Relaxed structures: P63/mmc Sr(10-10) on Pm-3n Mo3Ge(100)

5 cells of Sr(10-10) on 6 of Mo3Ge(100), with [0001] along [011]; the film is strained by −1.8% and −2.1% in the plane and +1.1% along its normal. The learned potential PET-MAD placed the film on the substrate, for up to three pairs of terminations. DFT then relaxed up to 6 Å on each side of the interface, with the rest of the substrate held and the rest of the film rigid, and the same atoms of each slab alone.

The interface (Ge30Mo90Sr40), relaxed in r2SCAN+rVV10:
160
Lattice="4.9318 4.9318 0 -14.7953 14.7953 0 0 0 38.4" pbc="T T F"
Mo 0.003 2.466 6.534
Mo -4.928 7.398 6.534
Mo 0.004 7.398 6.534
Mo -9.86 12.329 6.534
Mo -4.928 12.329 6.534
Mo -9.86 17.261 6.534
Ge -0.004 4.934 7.249
Ge 4.928 4.934 7.249
Ge -4.936 9.866 7.249
Ge -0.004 9.866 7.249
Ge -9.867 14.797 7.249
Ge -4.936 14.797 7.249
Mo -2.468 3.707 7.718
Mo 2.464 3.707 7.718
Mo -2.466 6.156 7.723
Mo 2.466 6.156 7.723
Mo -7.4 8.639 7.718
Mo -2.468 8.639 7.718
Mo -7.398 11.088 7.723
Mo -2.466 11.088 7.723
Mo -12.331 13.571 7.718
Mo -7.4 13.571 7.718
Mo -12.33 16.02 7.723
Mo -7.398 16.02 7.723
Mo 0.001 2.467 8.844
Mo -4.93 7.398 8.844
Mo 0.001 7.398 8.844
Mo -9.862 12.33 8.844
Mo -4.93 12.33 8.844
Mo -9.862 17.262 8.844
Mo -3.723 4.933 10.036
Mo -1.208 4.932 10.034
Mo 1.209 4.933 10.036
Mo 3.724 4.932 10.034
Mo -8.655 9.864 10.036
Mo -6.14 9.864 10.034
Mo -3.723 9.864 10.036
Mo -1.208 9.864 10.034
Mo -13.586 14.796 10.036
Mo -11.072 14.795 10.034
Mo -8.655 14.796 10.036
Mo -6.14 14.795 10.034
Ge -2.463 2.468 10.108
Ge 2.469 2.468 10.108
Ge -7.394 7.4 10.108
Ge -2.463 7.4 10.108
Ge -12.326 12.331 10.108
Ge -7.394 12.331 10.108
Mo 0.002 2.465 11.32
Mo -4.929 7.396 11.32
Mo 0.002 7.396 11.32
Mo -9.861 12.328 11.32
Mo -4.929 12.328 11.32
Mo -9.861 17.26 11.32
Ge 0 0 12.526
Mo -2.466 3.699 12.526
Mo 2.466 3.699 12.526
Ge -4.932 4.932 12.526
Ge 0 4.932 12.526
Mo -2.466 6.165 12.526
Mo 2.466 6.165 12.526
Mo -7.398 8.631 12.526
Mo -2.466 8.631 12.526
Ge -9.864 9.864 12.526
Ge -4.932 9.864 12.526
Mo -7.398 11.097 12.526
Mo -2.466 11.097 12.526
Mo -12.329 13.562 12.526
Mo -7.398 13.562 12.526
Ge -9.864 14.795 12.526
Mo -12.329 16.028 12.526
Mo -7.398 16.028 12.526
Mo 0 2.466 13.824
Mo -4.923 7.397 13.833
Mo -0.008 7.395 13.841
Mo -9.871 12.33 13.835
Mo -4.932 12.329 13.825
Mo -9.854 17.263 13.841
Ge 2.453 7.407 14.94
Mo -8.638 9.868 14.949
Mo -6.156 9.859 14.948
Ge -7.403 12.336 14.936
Ge -2.461 12.323 14.935
Ge -12.316 17.251 14.939
Mo -3.716 4.947 14.976
Mo -1.224 4.929 14.953
Mo 1.225 4.933 14.964
Mo 3.706 4.93 14.961
Ge -2.458 7.406 14.956
Mo -3.702 9.863 14.955
Mo -1.215 9.858 14.988
Mo -13.57 14.797 14.952
Mo -11.079 14.78 14.977
Mo -8.648 14.8 14.988
Mo -6.16 14.794 14.956
Ge -7.403 17.25 14.956
Mo 0.001 2.467 16.333
Mo -4.93 12.329 16.343
Mo -4.935 7.387 16.359
Mo 0.009 7.42 16.403
Mo -9.859 12.337 16.364
Mo -9.871 17.237 16.4
Mo -2.461 3.714 17.296
Mo 2.447 3.726 17.272
Mo -2.47 6.138 17.271
Mo 2.486 6.135 17.271
Mo -7.425 8.652 17.261
Mo -2.471 8.651 17.318
Mo -7.366 11.073 17.258
Mo -2.481 11.073 17.297
Mo -12.327 13.587 17.27
Mo -7.38 13.584 17.3
Mo -12.332 16.01 17.296
Mo -7.391 16.007 17.322
Ge -0.017 4.941 17.407
Ge -4.92 9.883 17.37
Ge -14.779 14.786 17.398
Ge -4.942 14.772 17.372
Ge -0.008 9.869 17.535
Ge -9.853 14.787 17.534
Sr 0.015 2.449 19.595
Sr -5.481 7.887 19.642
Sr -9.27 11.799 19.659
Sr -4.916 12.316 19.684
Sr 0.895 6.492 20.103
Sr -10.687 18.096 20.058
Sr -2.846 5.303 20.277
Sr -11.903 14.374 20.275
Sr -2 9.364 20.607
Sr -7.81 15.25 20.617
Sr -7.363 9.85 22.934
Sr -1.391 3.883 23.406
Sr -4.434 6.905 23.443
Sr -10.295 12.795 23.446
Sr -13.334 15.822 23.4
Sr 2.502 4.918 24.43
Sr -0.457 7.877 24.43
Sr -3.416 10.836 24.43
Sr -6.375 13.795 24.43
Sr -9.334 16.754 24.43
Sr 0.034 2.456 26.839
Sr -2.925 5.415 26.839
Sr -5.885 8.374 26.839
Sr -8.844 11.333 26.839
Sr -11.803 14.292 26.839
Sr 1.023 6.397 28.218
Sr -1.936 9.356 28.218
Sr -4.895 12.315 28.218
Sr -7.854 15.274 28.218
Sr -10.813 18.233 28.218
Sr -1.44 3.931 30.578
Sr -4.399 6.89 30.578
Sr -7.358 9.849 30.578
Sr -10.317 12.808 30.578
Sr -13.276 15.767 30.578
Sr 2.507 4.913 31.872
Sr -0.452 7.872 31.872
Sr -3.411 10.831 31.872
Sr -6.37 13.79 31.872
Sr -9.329 16.749 31.872

The strained slab of P63/mmc Sr(10-10) alone (Sr40), relaxed in r2SCAN+rVV10:
40
Lattice="4.9318 4.9318 0 -14.7953 14.7953 0 0 0 25.6" pbc="T T F"
Sr 0.047 2.439 6.562
Sr -2.912 5.398 6.562
Sr -5.871 8.357 6.562
Sr -8.83 11.316 6.562
Sr -11.789 14.276 6.562
Sr 1.032 6.388 7.856
Sr -1.927 9.347 7.856
Sr -4.886 12.306 7.856
Sr -7.845 15.265 7.856
Sr -10.804 18.224 7.856
Sr -1.439 3.925 10.216
Sr -4.398 6.884 10.216
Sr -7.357 9.843 10.216
Sr -10.316 12.802 10.216
Sr -13.275 15.761 10.216
Sr 2.506 4.912 11.597
Sr -0.453 7.871 11.597
Sr -3.412 10.831 11.597
Sr -6.371 13.79 11.597
Sr -9.33 16.749 11.597
Sr 0.038 2.45 14.005
Sr -2.921 5.409 14.005
Sr -5.88 8.368 14.005
Sr -8.839 11.327 14.005
Sr -11.798 14.286 14.005
Sr 1.027 6.391 15.385
Sr -1.932 9.351 15.385
Sr -4.891 12.31 15.385
Sr -7.85 15.269 15.385
Sr -10.809 18.228 15.385
Sr -1.436 3.925 17.745
Sr -4.395 6.884 17.745
Sr -7.354 9.843 17.745
Sr -10.313 12.802 17.745
Sr -13.272 15.761 17.745
Sr 2.511 4.907 19.038
Sr -0.448 7.866 19.038
Sr -3.407 10.825 19.038
Sr -6.366 13.784 19.038
Sr -9.325 16.743 19.038

The interface (Ge30Mo90Sr40), relaxed in r2SCAN+rVV10:
160
Lattice="4.9318 4.9318 0 -14.7953 14.7953 0 0 0 38.4" pbc="T T F"
Ge -2.465 2.467 6.85
Ge 2.466 2.467 6.85
Ge -7.397 7.399 6.85
Ge -2.465 7.399 6.85
Ge -12.329 12.331 6.85
Ge -7.397 12.331 6.85
Mo -3.687 4.929 7.065
Mo -1.239 4.933 7.061
Mo 1.245 4.929 7.065
Mo 3.692 4.933 7.061
Mo -8.619 9.861 7.065
Mo -6.171 9.865 7.061
Mo -3.687 9.861 7.065
Mo -1.239 9.865 7.061
Mo -13.551 14.793 7.065
Mo -11.103 14.797 7.061
Mo -8.619 14.793 7.065
Mo -6.171 14.797 7.061
Mo 0.002 2.466 7.855
Mo -4.93 7.397 7.855
Mo 0.002 7.397 7.855
Mo -9.861 12.329 7.855
Mo -4.93 12.329 7.855
Mo -9.861 17.261 7.855
Ge 0.002 0.001 9.339
Mo -2.465 3.697 9.28
Mo 2.467 3.697 9.28
Ge -4.93 4.932 9.339
Ge 0.002 4.932 9.339
Mo -2.465 6.171 9.279
Mo 2.467 6.171 9.279
Mo -7.397 8.629 9.28
Mo -2.465 8.629 9.28
Ge -9.862 9.864 9.339
Ge -4.93 9.864 9.339
Mo -7.396 11.103 9.279
Mo -2.465 11.103 9.279
Mo -12.329 13.561 9.28
Mo -7.397 13.561 9.28
Ge -9.862 14.796 9.339
Mo -12.328 16.035 9.279
Mo -7.396 16.035 9.279
Mo 0 2.466 10.413
Mo -4.932 7.398 10.413
Mo 0 7.398 10.413
Mo -9.864 12.33 10.413
Mo -4.932 12.33 10.413
Mo -9.864 17.261 10.413
Ge -2.466 2.466 11.696
Ge 2.466 2.466 11.696
Mo -3.699 4.932 11.696
Mo -1.233 4.932 11.696
Mo 1.233 4.932 11.696
Mo 3.699 4.932 11.696
Ge -7.398 7.398 11.696
Ge -2.466 7.398 11.696
Mo -8.631 9.864 11.696
Mo -6.165 9.864 11.696
Mo -3.699 9.864 11.696
Mo -1.233 9.864 11.696
Ge -12.329 12.329 11.696
Ge -7.398 12.329 11.696
Mo -13.562 14.795 11.696
Mo -11.097 14.795 11.696
Mo -8.631 14.795 11.696
Mo -6.165 14.795 11.696
Mo 0.001 2.468 12.902
Mo -4.934 7.4 12.899
Mo 0.002 7.403 12.883
Mo -9.866 12.324 12.883
Mo -4.93 12.327 12.899
Mo -9.865 17.26 12.902
Ge -0.026 4.936 14.131
Ge -4.932 9.863 14.139
Ge -9.837 14.79 14.131
Ge 0 0 14.157
Mo -2.461 3.687 14.181
Mo 2.475 3.677 14.175
Ge -4.926 4.945 14.163
Mo -2.474 6.187 14.166
Mo 2.465 6.188 14.156
Mo -7.391 8.601 14.179
Mo -2.461 8.63 14.15
Mo -7.403 11.096 14.151
Mo -2.471 11.126 14.178
Mo -12.328 13.539 14.156
Mo -7.389 13.54 14.167
Ge -4.938 14.782 14.162
Mo -7.403 16.04 14.181
Mo -12.338 16.05 14.175
Mo 0.004 7.412 15.342
Mo -9.867 12.314 15.342
Mo 0.01 2.474 15.373
Mo -4.969 7.411 15.365
Mo -4.894 12.316 15.365
Mo -9.873 17.253 15.373
Mo 1.249 4.953 16.459
Mo -11.112 14.774 16.459
Mo -1.235 4.938 16.64
Mo 3.686 4.945 16.604
Mo -3.691 4.956 16.64
Mo -8.607 9.832 16.586
Mo -6.194 9.824 16.553
Mo -3.669 9.901 16.55
Mo -1.256 9.894 16.588
Mo -13.55 14.781 16.604
Mo -8.628 14.788 16.641
Mo -6.171 14.77 16.64
Ge -2.455 7.431 16.688
Ge -7.408 12.294 16.688
Ge -2.47 2.476 16.797
Ge -7.392 17.25 16.796
Ge -12.328 17.259 16.964
Mo 0.006 7.397 17.622
Mo -9.867 12.336 17.623
Ge -2.466 12.323 17.578
Mo -0.03 2.26 17.706
Mo -4.891 7.384 17.673
Mo -4.974 12.347 17.673
Mo -9.832 17.468 17.707
Sr 1.339 4.278 19.547
Sr -11.187 15.442 19.548
Sr -2.255 6.769 19.649
Sr -7.597 12.953 19.65
Sr -4.914 9.866 19.751
Sr -2.643 3.046 19.929
Sr -7.209 16.673 19.926
Sr -8.733 9.151 20.084
Sr -1.1 10.572 20.09
Sr -14.788 14.795 20.316
Sr -0.417 5.471 22.998
Sr -9.426 14.255 23
Sr -12.318 17.261 23.028
Sr -3.489 8.319 23.126
Sr -6.351 11.408 23.125
Sr -1.467 1.479 24.172
Sr -4.426 4.438 24.172
Sr -7.385 7.397 24.172
Sr -10.344 10.356 24.172
Sr -13.303 13.315 24.172
Sr 0.997 3.948 26.581
Sr -1.962 6.907 26.581
Sr -4.921 9.866 26.581
Sr -7.88 12.825 26.581
Sr -10.839 15.784 26.581
Sr -2.946 2.958 27.96
Sr -5.905 5.917 27.96
Sr -8.864 8.876 27.96
Sr -11.823 11.835 27.96
Sr -14.782 14.794 27.96
Sr -0.477 5.423 30.32
Sr -3.436 8.382 30.32
Sr -6.395 11.341 30.32
Sr -9.354 14.3 30.32
Sr -12.313 17.259 30.32
Sr -1.462 1.473 31.613
Sr -4.42 4.432 31.613
Sr -7.38 7.391 31.613
Sr -10.339 10.35 31.613
Sr -13.298 13.309 31.613
